Relaxed structures: F-43m InSb(100) on Fm-3m SrSe(100)

2 cells of InSb(100) on 2 of SrSe(100), with [001] along [001]; the film is strained by −4.2% and −4.2% in the plane and +4.8% along its normal. The learned potential PET-MAD placed the film on the substrate, for up to three pairs of terminations. DFT then relaxed up to 6 Å on each side of the interface, with the rest of the substrate held and the rest of the film rigid, and the same atoms of each slab alone.

The interface (14 In, 14 Sb, 12 Se and 12 Sr atoms), relaxed in r2SCAN+rVV10:
52
Lattice="4.4203 4.4203 0 -4.4203 4.4203 0 0 0 53.76" pbc="T T F"
Se 0.001 0.004 6.555
Sr -2.209 2.214 6.636
Sr 2.212 2.214 6.636
Se 0.001 4.425 6.555
Sr 0.005 0.005 9.674
Se -2.21 2.214 9.699
Se 2.211 2.214 9.699
Sr 0.005 4.425 9.674
Se 0 0 12.81
Sr -2.21 2.21 12.81
Sr 2.21 2.21 12.81
Se 0 4.42 12.81
Sr 0 0 15.935
Se -2.21 2.21 15.935
Se 2.21 2.21 15.935
Sr 0 4.42 15.935
Sr 2.209 2.236 19.049
Se -4.392 4.417 19.049
Se -0.03 4.417 19.049
Sr 2.209 6.601 19.062
Sr -4.338 4.412 22.147
Sr -0.086 4.413 22.147
Se 2.208 6.518 22.12
Se 2.208 2.28 22.276
In 2.208 3.539 24.86
Sb -0.45 3.854 25.495
Sb 0.446 8.274 25.496
In -0.028 1.616 27.229
In 0.021 6.037 27.23
Sb -2.214 6.127 28.926
Sb 2.207 6.094 28.953
In -2.216 3.9 30.639
In 2.204 3.9 30.639
Sb -0.006 3.9 32.35
Sb -0.006 8.32 32.35
In -0.006 1.69 34.061
In -0.006 6.11 34.061
Sb -2.216 6.11 35.771
Sb 2.204 6.11 35.771
In -2.216 3.9 37.482
In 2.204 3.9 37.482
Sb -0.006 3.9 39.193
Sb -0.006 8.32 39.193
In -0.006 1.69 40.903
In -0.006 6.11 40.903
Sb -2.262 6.115 42.606
Sb 2.252 6.1 42.611
In -2.157 3.889 44.326
In 2.258 3.902 44.357
Sb 0.022 4.632 46.1
Sb 0.029 7.573 46.064
In -2.741 5.837 47.224

The strained slab of F-43m InSb(100) alone (14 In and 14 Sb atoms), relaxed in r2SCAN+rVV10:
28
Lattice="4.4203 4.4203 0 -4.4203 4.4203 0 0 0 35.84" pbc="T T F"
In 2.211 3.892 6.894
Sb -0.466 3.893 7.045
Sb 0.466 8.314 7.044
In -0.004 1.683 8.832
In -0.004 6.104 8.832
Sb -2.215 6.119 10.554
Sb 2.205 6.09 10.554
In -2.223 3.895 12.252
In 2.198 3.895 12.252
Sb -0.013 3.895 13.962
Sb -0.013 8.315 13.962
In -0.013 1.684 15.673
In -0.013 6.105 15.673
Sb -2.223 6.105 17.384
Sb 2.197 6.105 17.384
In -2.223 3.895 19.094
In 2.198 3.895 19.094
Sb -0.013 3.895 20.805
Sb -0.013 8.315 20.805
In -0.013 1.684 22.516
In -0.013 6.105 22.516
Sb -2.268 6.109 24.218
Sb 2.245 6.094 24.223
In -2.164 3.884 25.938
In 2.251 3.897 25.97
Sb 0.016 4.626 27.713
Sb 0.023 7.568 27.677
In -2.748 5.832 28.836

The interface (14 In, 14 Sb, 12 Se and 12 Sr atoms), relaxed in r2SCAN+rVV10:
52
Lattice="4.4203 4.4203 0 -4.4203 4.4203 0 0 0 56" pbc="T T F"
Se 0.001 0.004 7.163
Sr -2.209 2.214 7.245
Sr 2.212 2.214 7.245
Se 0.001 4.425 7.163
Sr 0.005 0.005 10.283
Se -2.21 2.214 10.308
Se 2.211 2.214 10.308
Sr 0.005 4.425 10.283
Se 0 0 13.419
Sr -2.21 2.21 13.419
Sr 2.21 2.21 13.419
Se 0 4.42 13.419
Sr 0 0 16.544
Se -2.21 2.21 16.544
Se 2.21 2.21 16.544
Sr 0 4.42 16.544
Se -4.413 4.417 19.635
Sr -2.204 6.629 19.64
Se 0.001 4.411 19.705
Sr 2.21 6.623 19.679
Sr 0.009 0.014 22.705
Se -2.198 6.614 22.753
Se 2.213 6.603 22.772
Sr -0.001 4.402 22.869
In 2.426 2.812 25.568
Sb -3.533 3.606 25.817
In 1.346 5.29 26.769
Sb -1.185 5.084 27.886
Sb -0.517 0.552 27.971
In -0.695 2.918 29.643
In -0.722 7.179 29.697
Sb 1.497 2.774 31.387
Sb 1.497 7.194 31.387
In -2.923 4.984 33.098
In 1.497 4.984 33.098
Sb -0.713 4.984 34.809
Sb 3.707 4.984 34.809
In -0.713 2.774 36.519
In -0.713 7.194 36.519
Sb 1.497 2.774 38.23
Sb 1.497 7.194 38.23
In -2.923 4.984 39.941
In 1.497 4.984 39.941
Sb -0.713 4.984 41.651
Sb 3.707 4.984 41.651
In -0.715 7.215 43.347
In -0.715 2.75 43.365
Sb 1.507 2.823 45.087
Sb 1.484 7.25 45.086
In -2.415 5.046 46.733
In 0.959 5.046 46.714
Sb -0.718 4.752 48.856

The strained slab of F-43m InSb(100) alone (14 In and 14 Sb atoms), relaxed in r2SCAN+rVV10:
28
Lattice="4.4203 4.4203 0 -4.4203 4.4203 0 0 0 38.4" pbc="T T F"
Sb 1.507 7.17 6.852
In -2.9 4.438 8.987
In 1.519 5.476 8.983
Sb -0.692 4.963 10.647
Sb 3.729 4.965 10.645
In -0.683 2.754 12.371
In -0.71 7.176 12.37
Sb 1.514 2.754 14.075
Sb 1.514 7.174 14.075
In -2.907 4.964 15.786
In 1.514 4.964 15.786
Sb -0.697 4.964 17.496
Sb 3.724 4.964 17.496
In -0.697 2.754 19.207
In -0.697 7.174 19.207
Sb 1.514 2.754 20.918
Sb 1.514 7.174 20.918
In -2.907 4.964 22.628
In 1.514 4.964 22.628
Sb -0.697 4.964 24.339
Sb 3.724 4.964 24.339
In -0.699 7.195 26.035
In -0.699 2.73 26.053
Sb 1.524 2.803 27.774
Sb 1.5 7.23 27.773
In -2.399 5.026 29.42
In 0.975 5.026 29.402
Sb -0.702 4.732 31.543
